Relaxed structures from a DFT study of Sc in place of Li at the 180° domain wall on (11-20) in R3c LiNbO3

They can include metastable forms and reference structures, such as a clean host or a free molecule. Learned potentials proposed many of the starting structures, and made any amorphous part.

The defect with the wall at one place (Li43Nb44O132Sc, charge +2), relaxed in r2SCAN+rVV10:
220
Lattice="9.2254 2.9541 0 -9.2254 5.9081 0 4.6119 1.4767 28.1051" pbc="T T T"
O -1.555 2.24 0.298
O 3.072 4.883 0.343
O -6.171 5.202 0.297
O -1.541 7.834 0.342
O 3.159 2.032 0.632
O -1.451 4.983 0.63
Nb -2.811 3.519 1.322
Nb 4.114 3.513 1.264
Li 0.207 3.564 1.337
Li 7.069 3.562 1.31
Nb -7.413 6.457 1.314
Li -4.415 6.518 1.331
Nb -0.51 6.47 1.277
Li 2.464 6.521 1.316
O 5.482 4.977 1.959
O 0.864 7.925 1.957
O 5.47 2.265 2.208
O 0.858 5.221 2.206
O 0.881 1.92 2.266
O -3.733 4.881 2.266
O -1.418 3.387 2.825
O -6.031 6.34 2.829
O 3.189 3.745 2.926
O -1.428 6.69 2.928
O 7.794 3.496 3.165
O 3.184 6.454 3.169
Nb -0.52 2.028 3.825
Li 2.492 2.069 3.817
Nb -5.137 4.985 3.838
Li -2.124 5.019 3.829
Nb 1.785 4.983 3.846
Li 4.766 4.985 3.842
Li 0.157 7.937 3.843
Nb -2.833 7.944 3.851
O 0.882 3.483 4.502
O -3.732 6.439 4.506
O 0.879 0.768 4.736
O -3.729 3.727 4.737
O 5.514 3.393 4.83
O 0.904 6.345 4.83
O 3.209 4.867 5.388
O -1.403 7.822 5.385
O -1.423 2.248 5.477
O -6.037 5.203 5.485
O 3.186 2.006 5.713
O -1.424 4.961 5.713
Nb -2.824 3.499 6.381
Li 0.186 3.543 6.392
Nb 4.087 3.507 6.373
Li 7.077 3.505 6.376
Nb -7.445 6.46 6.379
Li -4.422 6.5 6.391
Nb -0.521 6.462 6.367
Li 2.462 6.458 6.375
O 5.489 4.974 7.05
O 0.876 7.931 7.051
O 5.493 2.264 7.29
O 0.881 5.218 7.29
O 0.889 1.909 7.391
O -3.723 4.86 7.391
O -1.425 3.398 7.953
O 3.161 3.742 8.011
O -6.04 6.357 7.954
O -1.45 6.696 8.007
O 7.787 3.496 8.259
O 3.174 6.452 8.26
Nb -0.496 2.032 8.898
Li 2.502 2.089 8.885
Nb -5.112 4.994 8.886
Li -2.1 5.041 8.878
Li 4.758 5.038 8.901
Li 0.152 7.994 8.907
Nb 1.8 4.994 8.952
Nb -2.806 7.942 8.95
O 0.853 3.507 9.587
O -3.758 6.457 9.586
O 5.377 3.404 9.872
O 9.977 3.72 9.922
O 0.762 6.359 9.874
O 5.367 6.667 9.917
O 3.079 4.837 10.514
O -1.533 7.788 10.512
O 7.702 5.157 10.556
O 3.092 8.112 10.552
O 2.979 2.101 10.842
O -1.632 5.05 10.843
Nb -2.6 3.549 11.41
Nb -7.196 6.5 11.427
Li 1.345 3.538 11.524
Li 8.291 3.507 11.499
Nb 4.33 3.591 11.481
Li -3.276 6.492 11.527
Nb -0.285 6.542 11.49
Li 3.664 6.465 11.504
O 5.264 5.078 12.164
O 0.651 8.033 12.162
O 0.681 1.887 12.428
O -3.933 4.837 12.422
O 5.237 2.222 12.483
O 0.629 5.174 12.483
O 2.937 3.711 13.039
O -1.679 6.665 13.034
O -6.297 6.298 13.144
O -1.687 3.341 13.15
O 7.566 3.603 13.377
O 2.949 6.554 13.38
Li 3.645 2.079 13.985
Li -1 5.026 13.985
Nb 2.037 5.055 14.013
Li 5.942 5.09 14.019
Nb 8.928 5.113 13.991
Nb -2.582 8.017 14.009
Li 1.326 8.028 14.02
Nb 4.335 8.045 14.009
O 0.605 3.632 14.717
O -4.007 6.586 14.709
O 5.246 3.417 14.947
O 0.614 6.354 14.939
O 9.803 3.728 15.061
O 5.202 6.681 15.057
O 7.513 5.199 15.635
O 2.897 8.146 15.612
O 2.893 4.857 15.698
O -1.723 7.811 15.682
O 2.928 2.164 15.904
O -1.717 5.105 15.926
Nb 11.22 3.618 16.468
Nb -0.341 6.479 16.535
Li 1.326 3.631 16.585
Nb 4.343 3.606 16.569
Li 8.221 3.553 16.569
Li 3.565 6.54 16.602
Nb 6.584 6.515 16.552
Li -3.323 6.574 16.6
O 5.189 5.133 17.287
O 0.552 8.069 17.26
O 9.823 4.901 17.534
O 5.184 7.857 17.511
O 5.174 2.263 17.586
O 0.575 5.231 17.589
O 2.889 3.722 18.165
O -1.732 6.714 18.166
O 2.791 9.266 18.242
O 7.487 6.384 18.254
O 7.516 3.65 18.487
O 2.797 6.624 18.542
Li 3.596 2.099 19.146
Nb 8.85 5.153 19.102
Nb 6.61 2.136 19.164
Nb 2 4.977 19.198
Li -1.038 5.138 19.181
Li 5.868 5.084 19.191
Sc 1.277 8.044 19.173
Nb 4.349 8.035 19.159
O 0.574 3.668 19.844
O -4.053 6.612 19.833
O 5.19 3.413 20.066
O 9.766 3.769 20.149
O 0.552 6.361 20.07
O 5.163 6.696 20.157
O 7.48 5.233 20.722
O 2.791 8.215 20.688
O 2.904 4.894 20.816
O -1.698 7.851 20.782
O 2.884 2.182 21.051
O -1.739 5.126 21.057
Nb 4.34 3.592 21.744
Li 8.215 3.629 21.703
Li -3.327 6.535 21.74
Li 3.592 6.588 21.722
Li 1.296 3.599 21.765
Nb 11.221 3.69 21.826
Nb -0.348 6.536 21.831
Nb 6.629 6.556 21.755
O 5.22 5.112 22.399
O 0.607 8.054 22.372
O 9.806 4.865 22.631
O 5.185 7.819 22.625
O 5.214 2.242 22.7
O 0.595 5.192 22.709
O 2.898 3.731 23.267
O -1.723 6.68 23.27
O 7.541 6.363 23.377
O 2.94 9.334 23.392
O 7.532 3.63 23.602
O 2.907 6.597 23.612
Li 3.663 2.153 24.297
Nb 6.62 2.162 24.319
Li 5.912 5.038 24.305
Li -0.964 5.079 24.307
Nb 2.045 5.08 24.297
Nb 8.92 5.067 24.349
Li 1.32 7.965 24.317
Nb 4.348 8.008 24.314
O 0.642 3.602 24.943
O -3.965 6.553 24.947
O 5.235 3.347 25.175
O 0.617 6.298 25.179
O 9.856 3.712 25.278
O 5.247 6.659 25.282
O 7.551 5.171 25.84
O 2.938 8.13 25.84
O 2.985 4.84 25.901
O -1.632 7.793 25.895
O 12.185 5.079 26.154
O 7.572 8.03 26.16
Li 1.366 3.518 26.82
Li 8.256 3.529 26.807
Li -3.237 6.476 26.816
Li 3.627 6.491 26.795
Nb 2.027 9.5 26.829
Nb 4.321 3.556 26.907
Nb -0.275 6.51 26.879
Nb 6.624 6.56 26.85
O 5.29 5.053 27.482
O 0.672 8.013 27.478
O 5.391 2.207 27.768
O 10.001 4.839 27.808
O 0.779 5.162 27.771
O 5.389 7.789 27.803

The defect with the wall at one place (Li43Nb44O132Sc, charge +2), relaxed in r2SCAN+rVV10:
220
Lattice="9.2254 2.9541 0 -9.2254 5.9081 0 4.6119 1.4767 28.1051" pbc="T T T"
O -1.582 2.281 0.299
O 3.021 4.915 0.34
O -6.195 5.238 0.296
O -1.594 7.867 0.336
O 3.128 2.068 0.626
O -1.482 5.018 0.625
Nb 4.097 3.569 1.194
Nb -0.531 6.525 1.21
Nb 1.782 0.574 1.273
Nb -2.831 3.525 1.265
Li 0.157 3.579 1.307
Li 7.06 3.606 1.286
Li -4.45 6.533 1.31
Li 2.432 6.564 1.283
O 5.459 4.994 1.948
O 0.846 7.947 1.947
O 5.43 2.28 2.206
O 0.817 5.23 2.212
O 0.87 1.944 2.268
O -3.739 4.896 2.269
O -1.438 3.408 2.823
O -6.048 6.362 2.817
O 3.186 3.777 2.934
O -1.43 6.729 2.928
O 7.774 3.519 3.163
O 3.157 6.47 3.16
Nb -0.538 2.062 3.796
Li 2.5 2.091 3.767
Nb -5.145 5.009 3.79
Li -2.146 5.038 3.767
Nb 1.795 4.958 3.776
Li 4.783 4.981 3.803
Nb -2.837 7.934 3.792
Li 0.171 7.951 3.802
O 0.893 3.487 4.501
O -3.72 6.441 4.493
O 0.884 0.764 4.724
O -3.748 3.701 4.731
O 5.522 3.391 4.841
O 0.921 6.344 4.844
O 3.212 4.873 5.417
O -1.399 7.833 5.396
O -1.394 2.261 5.482
O -6.003 5.216 5.466
O 3.215 2.014 5.71
O -1.43 4.955 5.686
Nb 1.841 0.637 6.317
Nb 4.141 3.556 6.335
Nb -0.496 6.453 6.251
Nb -2.844 3.512 6.352
Li 0.174 3.486 6.368
Li 7.163 3.532 6.383
Li -4.405 6.45 6.381
Li 2.504 6.519 6.354
O 0.947 7.911 7.043
O 5.535 4.939 7.071
O 5.54 2.215 7.295
O 0.901 5.17 7.317
O 0.925 1.885 7.374
O -3.675 4.855 7.37
O -1.39 3.397 7.949
O 3.238 3.689 8.037
O -5.994 6.312 7.951
O -1.292 6.713 8.026
O 7.927 3.447 8.327
O 3.208 6.422 8.271
Nb 1.875 4.918 8.885
Nb -5.11 4.982 8.947
Li -2.095 5.021 8.931
Nb -2.849 7.945 8.941
Li 2.536 1.977 8.964
Nb -0.5 2.142 8.98
Li 4.855 4.987 8.973
Sc 0.223 7.936 8.956
O 0.925 3.449 9.628
O -3.672 6.414 9.616
O 5.534 6.659 9.85
O 5.56 3.375 9.94
O 10.172 3.71 9.856
O 0.958 6.302 9.932
O 3.244 4.838 10.505
O -1.291 7.765 10.472
O 7.821 5.179 10.598
O 3.198 8.129 10.566
O 3.239 1.991 10.842
O -1.385 4.936 10.836
Li 0.201 3.518 11.548
Nb 4.097 3.516 11.539
Li 7.134 3.485 11.507
Li 2.509 6.444 11.484
Li -4.398 6.492 11.521
Nb 6.384 6.48 11.528
Nb -0.496 6.383 11.609
Nb 1.847 9.443 11.615
O 5.504 4.96 12.181
O 0.894 7.924 12.158
O 5.54 2.252 12.408
O 0.918 5.205 12.413
O 0.905 1.925 12.494
O -3.715 4.874 12.484
O -1.399 3.385 13.051
O -6.003 6.345 13.054
O 3.184 3.709 13.161
O -1.441 6.644 13.175
O 7.818 3.473 13.395
O 3.193 6.441 13.387
Li 2.462 2.039 14.092
Nb 6.376 2.062 14.098
Li -2.162 4.963 14.081
Nb 1.803 5.003 14.13
Li 4.814 5.033 14.089
Nb 8.68 4.99 14.082
Nb 4.104 7.91 14.102
Li 0.18 8.014 14.101
O 0.857 3.515 14.727
O -3.761 6.472 14.731
O 10.107 3.773 14.963
O 5.489 6.722 14.959
O 5.477 3.411 15.065
O 0.869 6.358 15.062
O 3.173 4.899 15.624
O -1.439 7.849 15.623
O 7.739 5.23 15.685
O 3.131 8.185 15.679
O 3.152 2.041 15.943
O -1.462 4.991 15.937
Nb 4.099 3.51 16.632
Li 0.133 3.597 16.604
Li 7.1 3.578 16.579
Li -4.49 6.548 16.602
Nb -0.528 6.476 16.611
Li 2.47 6.54 16.589
Nb 10.999 3.56 16.664
Nb 6.401 6.513 16.689
O 5.434 5.017 17.267
O 0.826 7.965 17.262
O 5.335 2.281 17.586
O 9.945 4.908 17.555
O 0.721 5.232 17.592
O 5.334 7.864 17.551
O 3.039 3.71 18.231
O 7.668 6.353 18.186
O -1.573 6.667 18.229
O 3.059 9.301 18.185
O 7.562 3.611 18.52
O 2.952 6.563 18.52
Li 3.647 2.073 19.204
Nb 6.621 2.122 19.163
Li -0.959 5.031 19.198
Li 5.906 5.029 19.226
Nb 1.998 5.08 19.153
Nb 8.922 5.076 19.21
Li 1.301 7.984 19.219
Nb 4.299 8.043 19.204
O 0.631 3.617 19.848
O -3.977 6.576 19.845
O 5.254 3.372 20.095
O 0.642 6.329 20.095
O 9.845 3.713 20.155
O 5.231 6.674 20.154
O 7.529 5.207 20.714
O 2.918 8.162 20.718
O 2.923 4.85 20.814
O -1.686 7.811 20.817
O 2.927 2.14 21.058
O -1.683 5.098 21.054
Li 1.345 3.608 21.73
Nb 4.326 3.61 21.733
Li 8.233 3.574 21.717
Nb 11.247 3.609 21.727
Li 3.619 6.524 21.707
Li -3.27 6.564 21.731
Nb -0.281 6.558 21.738
Nb 6.631 6.566 21.715
O 5.229 5.111 22.39
O 0.617 8.062 22.393
O 9.84 4.867 22.626
O 5.231 7.826 22.625
O 5.207 2.249 22.718
O 0.597 5.201 22.718
O 2.902 3.727 23.276
O -1.711 6.68 23.273
O 7.534 6.346 23.366
O 2.922 9.299 23.374
O 7.535 3.634 23.602
O 2.924 6.588 23.602
Li 3.648 2.136 24.264
Nb 6.632 2.131 24.255
Li 5.924 5.05 24.28
Li -0.966 5.088 24.265
Nb 2.023 5.086 24.261
Nb 8.935 5.094 24.27
Li 1.306 8.002 24.28
Nb 4.329 8.042 24.267
O 0.622 3.621 24.938
O -3.991 6.572 24.939
O 5.229 3.376 25.179
O 0.617 6.33 25.179
O 9.834 3.733 25.279
O 5.221 6.685 25.279
O 7.536 5.196 25.841
O 2.925 8.146 25.843
O 2.947 4.851 25.9
O -1.665 7.806 25.895
O 12.161 5.097 26.148
O 7.549 8.053 26.148
Li 1.351 3.556 26.79
Nb 4.309 3.601 26.839
Li 8.209 3.552 26.768
Nb 11.221 3.6 26.776
Li -3.268 6.508 26.795
Li 3.605 6.504 26.774
Nb -0.309 6.559 26.838
Nb 6.605 6.562 26.786
O 5.255 5.089 27.476
O 0.641 8.047 27.474
O 5.347 2.236 27.763
O 9.969 4.883 27.807
O 0.733 5.191 27.761
O 5.359 7.829 27.811

The defect with the wall at one place (Li43Nb44O132Sc, charge +2), relaxed in r2SCAN+rVV10:
220
Lattice="9.2254 2.9541 0 -9.2254 5.9081 0 4.6119 1.4767 28.1051" pbc="T T T"
O -1.587 2.277 0.304
O 3.029 4.908 0.342
O -6.199 5.23 0.303
O -1.583 7.862 0.343
O 3.123 2.057 0.628
O -1.491 5.011 0.629
Nb 4.082 3.55 1.226
Nb -0.528 6.503 1.225
Nb -2.832 3.513 1.28
Li 0.17 3.577 1.312
Li 7.04 3.592 1.289
Nb -7.445 6.469 1.281
Li -4.443 6.531 1.312
Li 2.428 6.545 1.288
O 5.451 4.991 1.956
O 0.84 7.946 1.957
O 5.428 2.276 2.208
O 0.815 5.231 2.209
O 0.852 1.938 2.271
O -3.761 4.892 2.271
O -1.449 3.411 2.83
O -6.062 6.366 2.83
O 3.168 3.77 2.926
O -1.444 6.726 2.927
O 7.76 3.522 3.162
O 3.147 6.476 3.162
Nb -0.539 2.056 3.788
Li 2.473 2.096 3.795
Nb -5.152 5.01 3.788
Li -2.138 5.05 3.791
Nb 1.767 4.984 3.811
Li 4.745 4.981 3.818
Nb -2.846 7.936 3.808
Li 0.132 7.935 3.818
O 0.871 3.489 4.499
O -3.743 6.444 4.5
O 0.85 0.765 4.735
O -3.762 3.721 4.732
O 5.504 3.396 4.834
O 0.891 6.349 4.837
O 3.194 4.878 5.389
O -1.419 7.832 5.392
O -1.426 2.269 5.481
O -6.041 5.222 5.481
O 3.167 2.019 5.713
O -1.442 4.972 5.707
Nb -2.831 3.492 6.333
Nb 4.091 3.521 6.331
Nb -7.447 6.442 6.336
Nb -0.526 6.477 6.333
Li 0.189 3.545 6.359
Li 7.069 3.518 6.353
Li -4.427 6.5 6.363
Li 2.459 6.469 6.354
O 5.491 4.977 7.044
O 0.875 7.928 7.051
O 5.481 2.26 7.297
O 0.871 5.209 7.298
O 0.887 1.907 7.39
O -3.725 4.862 7.389
O -1.434 3.414 7.96
O 3.178 3.756 8.011
O -6.046 6.363 7.959
O -1.447 6.699 8.007
O 7.779 3.508 8.257
O 3.172 6.454 8.265
Nb -0.496 2.056 8.843
Li 2.518 2.107 8.834
Nb -5.103 5.006 8.846
Li -2.119 5.039 8.861
Nb 1.817 4.971 8.921
Li 4.764 5.024 8.875
Nb -2.793 7.921 8.923
Li 0.149 7.974 8.897
O 0.862 3.495 9.589
O -3.755 6.451 9.59
O 5.394 3.408 9.877
O 9.976 3.701 9.911
O 0.771 6.348 9.873
O 5.38 6.653 9.91
O 3.079 4.828 10.538
O -1.526 7.787 10.504
O 3.105 8.11 10.547
O 7.716 5.159 10.557
O 2.993 2.106 10.825
O -1.646 5.046 10.843
Nb -7.204 6.504 11.339
Nb -0.347 6.445 11.423
Nb 6.586 6.436 11.392
Li 8.289 3.482 11.491
Li 1.356 3.551 11.518
Nb 4.346 3.579 11.457
Li -3.312 6.493 11.537
Li 3.581 6.467 11.533
O 0.638 8.031 12.145
O 5.277 5.081 12.189
O 0.684 1.881 12.445
O -3.951 4.834 12.422
O 5.222 2.22 12.485
O 0.631 5.199 12.494
O -1.675 6.695 13.039
O -1.672 3.377 13.144
O 2.943 3.7 13.051
O -6.363 6.257 13.15
O 7.578 3.606 13.378
O 2.853 6.588 13.442
Li 3.623 2.052 14.024
Nb 8.882 5.149 13.978
Nb -2.592 8.03 14.038
Nb 4.39 8.015 14.042
Nb 2.026 4.957 14.076
Li -1.007 5.098 14.055
Li 5.921 5.078 14.087
Sc 1.323 8.036 14.063
O 0.619 3.641 14.744
O -4.01 6.582 14.726
O 5.237 3.398 14.959
O 0.594 6.346 14.968
O 9.798 3.737 15.055
O 5.187 6.667 15.061
O 7.515 5.209 15.615
O 2.824 8.19 15.596
O 2.921 4.868 15.712
O -1.687 7.818 15.672
O 2.917 2.165 15.939
O -1.708 5.106 15.944
Li 1.317 3.599 16.649
Nb 4.36 3.587 16.622
Li 8.236 3.602 16.583
Li -3.307 6.533 16.623
Nb 6.65 6.537 16.629
Li 3.609 6.567 16.61
Nb 11.241 3.674 16.694
Nb -0.325 6.529 16.705
O 5.23 5.104 17.289
O 0.608 8.046 17.268
O 9.826 4.87 17.52
O 5.208 7.821 17.515
O 5.221 2.239 17.595
O 0.603 5.187 17.606
O 2.915 3.725 18.173
O -1.71 6.674 18.173
O 7.534 6.352 18.269
O 2.93 9.321 18.281
O 7.529 3.627 18.501
O 2.907 6.594 18.509
Li 3.651 2.125 19.192
Nb 6.633 2.137 19.197
Li -0.98 5.054 19.201
Nb 2.051 5.064 19.181
Li 5.931 5.057 19.183
Nb 8.941 5.06 19.216
Li 1.336 7.988 19.193
Nb 4.359 8.002 19.187
O 0.619 3.619 19.834
O -3.99 6.573 19.836
O 5.219 3.378 20.07
O 0.601 6.33 20.07
O 9.839 3.714 20.157
O 5.23 6.663 20.163
O 7.533 5.194 20.736
O 2.92 8.151 20.735
O 2.933 4.874 20.817
O -1.683 7.826 20.811
O 2.915 2.149 21.062
O -1.7 5.099 21.067
Li 1.342 3.568 21.74
Li 8.264 3.577 21.742
Li -3.274 6.52 21.738
Nb -0.263 6.532 21.737
Li 3.642 6.538 21.732
Nb 6.65 6.543 21.743
Nb 2.047 9.489 21.731
Nb 4.339 3.579 21.751
O 5.238 5.092 22.392
O 0.623 8.052 22.388
O 9.836 4.852 22.634
O 5.225 7.801 22.636
O 5.224 2.23 22.706
O 0.612 5.184 22.707
O 2.916 3.725 23.273
O -1.699 6.68 23.272
O 7.544 6.347 23.384
O 2.933 9.302 23.381
O 7.533 3.629 23.613
O 2.921 6.582 23.611
Li 3.649 2.125 24.282
Li 5.931 5.033 24.297
Li -0.962 5.082 24.279
Nb 2.03 5.077 24.275
Nb 8.951 5.072 24.282
Nb -2.577 8.026 24.273
Li 1.313 7.991 24.292
Nb 4.332 8.029 24.288
O 0.634 3.61 24.941
O -3.979 6.565 24.941
O 5.228 3.36 25.18
O 0.617 6.315 25.18
O 9.839 3.717 25.286
O 5.225 6.672 25.286
O 7.541 5.188 25.849
O 2.929 8.142 25.848
O 2.957 4.848 25.903
O -1.655 7.801 25.904
O 12.162 5.093 26.155
O 7.55 8.047 26.154
Li 1.346 3.537 26.805
Li 8.226 3.549 26.783
Nb 4.314 3.587 26.848
Nb 11.227 3.599 26.803
Li -3.267 6.491 26.806
Li 3.614 6.503 26.785
Nb 6.615 6.551 26.799
Nb -0.301 6.541 26.851
O 5.26 5.076 27.481
O 0.649 8.028 27.481
O 5.346 2.224 27.768
O 9.972 4.862 27.812
O 0.733 5.177 27.767
O 5.358 7.818 27.814

The defect with the wall at one place (Li43Nb44O132Sc, charge +2), relaxed in r2SCAN+rVV10:
220
Lattice="9.2254 2.9541 0 -9.2254 5.9081 0 4.6119 1.4767 28.1051" pbc="T T T"
O -1.579 2.27 0.297
O 3.032 4.908 0.345
O -6.19 5.223 0.296
O -1.581 7.862 0.344
O 3.125 2.055 0.625
O -1.488 5.009 0.626
Nb 4.084 3.549 1.226
Nb -0.532 6.503 1.23
Nb 1.778 0.569 1.292
Nb -2.832 3.519 1.29
Li 0.159 3.573 1.314
Li 7.045 3.593 1.291
Li -4.453 6.527 1.313
Li 2.428 6.549 1.288
O 5.455 4.986 1.953
O 0.843 7.94 1.952
O 5.422 2.273 2.208
O 0.81 5.228 2.209
O 0.851 1.935 2.26
O -3.762 4.889 2.261
O -1.447 3.41 2.822
O -6.059 6.364 2.821
O 3.166 3.773 2.93
O -1.446 6.727 2.929
O 7.753 3.517 3.164
O 3.139 6.473 3.162
Nb -0.555 2.053 3.807
Li 2.471 2.092 3.798
Nb -5.163 5.006 3.8
Li -2.143 5.046 3.794
Nb 1.76 4.982 3.807
Li 4.751 4.983 3.815
Nb -2.86 7.941 3.812
Li 0.133 7.94 3.809
O 0.866 3.489 4.495
O -3.748 6.443 4.497
O 0.846 0.765 4.722
O -3.768 3.721 4.72
O 5.487 3.39 4.843
O 0.877 6.344 4.845
O 3.175 4.891 5.404
O -1.436 7.843 5.405
O -1.437 2.276 5.469
O -6.053 5.229 5.468
O 3.159 2.028 5.715
O -1.45 4.981 5.713
Nb 1.75 0.565 6.348
Nb 4.065 3.542 6.342
Li 7.052 3.558 6.346
Nb -0.536 6.493 6.327
Nb -2.873 3.533 6.353
Li 0.144 3.54 6.355
Li -4.474 6.486 6.364
Li 2.453 6.5 6.358
O 5.489 4.973 7.043
O 0.875 7.928 7.05
O 5.471 2.245 7.303
O 0.858 5.197 7.311
O 0.869 1.926 7.366
O -3.746 4.873 7.37
O -1.437 3.413 7.937
O -6.05 6.364 7.937
O 3.195 3.743 8.041
O -1.424 6.692 8.034
O 7.77 3.508 8.258
O 3.163 6.449 8.275
Nb -0.543 2.062 8.862
Li 2.475 2.078 8.869
Nb -5.18 5.019 8.901
Li -2.161 5.013 8.888
Nb 1.777 4.972 8.917
Li 4.765 5.004 8.895
Nb -2.81 7.902 8.889
Li 0.181 7.946 8.933
O 0.873 3.478 9.605
O -3.742 6.435 9.589
O 10.075 3.723 9.82
O 5.461 6.674 9.841
O 5.506 3.38 9.95
O 0.885 6.327 9.959
O 3.186 4.862 10.529
O -1.427 7.822 10.495
O 7.766 5.226 10.563
O 3.155 8.19 10.568
O 3.16 2.019 10.823
O -1.474 4.967 10.805
Nb 1.819 0.683 11.415
Nb 4.205 3.541 11.425
Li 7.224 3.535 11.423
Li -4.399 6.513 11.43
Nb -0.506 6.454 11.44
Li 2.493 6.516 11.43
Nb 6.42 6.452 11.427
Li 0.173 3.57 11.463
O 0.823 7.976 12.113
O 5.458 4.993 12.171
O -3.857 4.877 12.421
O 0.74 1.912 12.45
O 5.329 2.228 12.488
O 0.725 5.221 12.502
O -1.523 3.395 13.077
O 3.09 3.674 13.105
O -6.27 6.248 13.141
O -1.529 6.686 13.099
O 7.597 3.589 13.391
O 2.888 6.564 13.458
Nb 2.031 4.911 14.024
Nb -2.605 8.013 14.032
Nb 4.397 7.994 14.045
Li 3.659 2.014 14.065
Li 5.865 5.014 14.122
Li -0.928 5.085 14.086
Nb 8.83 5.136 14.06
Sc 1.366 7.996 14.074
O -3.975 6.548 14.734
O 0.653 3.61 14.753
O 5.276 3.361 14.989
O 9.836 3.706 15.04
O 0.631 6.326 14.997
O 5.212 6.636 15.039
O 7.528 5.204 15.596
O 2.862 8.176 15.594
O 2.93 4.844 15.703
O -1.679 7.791 15.687
O 2.941 2.143 15.94
O -1.683 5.082 15.94
Nb 4.35 3.595 16.634
Li 8.224 3.574 16.606
Li 3.575 6.539 16.6
Li -3.294 6.559 16.633
Li 1.341 3.619 16.652
Nb 11.249 3.668 16.696
Nb -0.313 6.536 16.703
Nb 6.633 6.568 16.655
O 5.245 5.099 17.29
O 0.625 8.046 17.277
O 9.837 4.863 17.513
O 5.225 7.812 17.505
O 5.215 2.243 17.612
O 0.6 5.185 17.62
O 2.914 3.72 18.175
O -1.71 6.667 18.178
O 7.547 6.346 18.258
O 2.944 9.312 18.278
O 7.535 3.625 18.502
O 2.915 6.588 18.506
Li 3.661 2.124 19.193
Nb 6.637 2.131 19.198
Li 5.94 5.038 19.192
Nb 8.954 5.046 19.22
Li -0.962 5.057 19.203
Nb 2.048 5.065 19.188
Li 1.341 7.978 19.2
Nb 4.358 7.994 19.2
O 0.627 3.608 19.838
O -3.983 6.559 19.837
O 5.223 3.37 20.076
O 0.607 6.324 20.074
O 9.851 3.703 20.151
O 5.24 6.655 20.154
O 7.543 5.191 20.73
O 2.933 8.146 20.732
O 2.938 4.872 20.817
O -1.679 7.824 20.812
O 2.919 2.142 21.061
O -1.695 5.094 21.064
Li 1.348 3.563 21.749
Li 8.266 3.571 21.749
Li -3.265 6.516 21.746
Nb -0.262 6.527 21.746
Li 3.645 6.531 21.742
Nb 6.659 6.539 21.747
Nb 2.054 9.487 21.74
Nb 4.343 3.574 21.759
O 5.247 5.089 22.391
O 0.632 8.046 22.387
O 9.842 4.84 22.633
O 5.231 7.793 22.633
O 5.227 2.223 22.707
O 0.615 5.178 22.707
O 2.918 3.723 23.27
O -1.696 6.677 23.269
O 7.557 6.345 23.381
O 2.944 9.3 23.381
O 7.537 3.627 23.612
O 2.925 6.582 23.611
Li 3.656 2.129 24.288
Li 5.933 5.021 24.303
Li -0.953 5.085 24.285
Nb 2.034 5.078 24.284
Nb 8.957 5.066 24.288
Nb -2.574 8.026 24.281
Li 1.314 7.978 24.298
Nb 4.341 8.02 24.291
O 0.644 3.6 24.942
O -3.969 6.554 24.942
O 5.231 3.349 25.179
O 0.62 6.303 25.179
O 9.845 3.708 25.284
O 5.232 6.662 25.283
O 7.548 5.185 25.847
O 2.937 8.138 25.847
O 2.969 4.844 25.901
O -1.643 7.798 25.901
O 12.165 5.087 26.155
O 7.553 8.041 26.153
Li 1.356 3.53 26.81
Li 8.232 3.544 26.786
Li -3.259 6.484 26.812
Li 3.622 6.497 26.79
Nb 6.618 6.548 26.803
Nb 2.005 9.501 26.803
Nb 4.318 3.577 26.86
Nb -0.298 6.531 26.865
O 5.268 5.068 27.48
O 0.656 8.023 27.48
O 5.356 2.213 27.763
O 9.971 4.856 27.811
O 0.743 5.167 27.763
O 5.359 7.809 27.812
